Relaxed crystal structures

Ti4Se (P2/c), relaxed in r2SCAN:
{"group": "P2/c", "cell": {"a": 5.593, "b": 6.141, "c": 5.397, "beta": 89.27}, "sites": [["Ti", "4g", 0.3087, 0.1103, 0.4239], ["Ti", "4g", 0.3121, 0.3699, 0.9101], ["Se", "2e", 0, 0.3528, 0.25]]}

Zr4Se (P2/c), relaxed in r2SCAN:
{"group": "P2/c", "cell": {"a": 5.864, "b": 6.8, "c": 5.93, "beta": 89.97}, "sites": [["Zr", "4g", 0.2874, 0.1093, 0.4153], ["Zr", "4g", 0.3001, 0.3653, 0.9141], ["Se", "2e", 0, 0.3723, 0.25]]}

Hf4Se (P2/c), relaxed in r2SCAN:
{"group": "P2/c", "cell": {"a": 5.84, "b": 6.677, "c": 5.792, "beta": 90.26}, "sites": [["Hf", "4g", 0.2928, 0.1091, 0.416], ["Hf", "4g", 0.3068, 0.3637, 0.9151], ["Se", "2e", 0, 0.3737, 0.25]]}

Ti4S (P2/c), relaxed in r2SCAN:
{"group": "P2/c", "cell": {"a": 5.219, "b": 6.106, "c": 5.389, "beta": 89.33}, "sites": [["Ti", "4g", 0.2901, 0.1109, 0.4172], ["Ti", "4g", 0.2912, 0.37, 0.9106], ["S", "2e", 0, 0.3609, 0.25]]}

Ti4O (P2/c), relaxed in r2SCAN:
{"group": "P2/c", "cell": {"a": 4.742, "b": 5.911, "c": 5.114, "beta": 90.36}, "sites": [["Ti", "4g", 0.2637, 0.1251, 0.412], ["Ti", "4g", 0.2622, 0.3764, 0.9216], ["O", "2e", 0, 0.3751, 0.25]]}
